Relaxed surfaces of CaMgS2 (R-3m)

Miller indices refer to the conventional cell with roughly a = 3.9 Å, c = 18.9 Å. A slab's termination, or an adsorbate's site, needn't be the most stable one. Unless it was free, the lattice is the bulk crystal's, which may come from another functional.

A (10-14) slab (6 Ca, 6 Mg and 12 S atoms), relaxed in r2SCAN+rVV10:
24
Lattice="3.8428 0 0 0 7.684 0 0 0 28.7558" pbc="T T F"
S 0 3.973 7.466
Ca 1.921 1.905 7.556
S 0 7.553 7.592
Mg 1.921 5.768 7.772
Mg 0 0.003 10.247
S 1.921 1.803 10.336
Ca 0 3.824 10.279
S 1.921 5.864 10.278
S 0 0.106 12.931
Mg 1.921 1.913 13.016
Ca 1.921 5.755 13.041
S 0 3.725 13.086
Ca 0 0.007 15.715
S 1.921 2.037 15.67
Mg 0 3.849 15.74
S 1.921 5.656 15.825
S 0 3.959 18.42
Ca 1.921 1.938 18.477
Mg 1.921 5.759 18.509
S 0 7.583 18.478
Mg 0 7.678 20.984
Ca 0 3.857 21.2
S 1.921 5.893 21.164
S 1.921 1.789 21.289
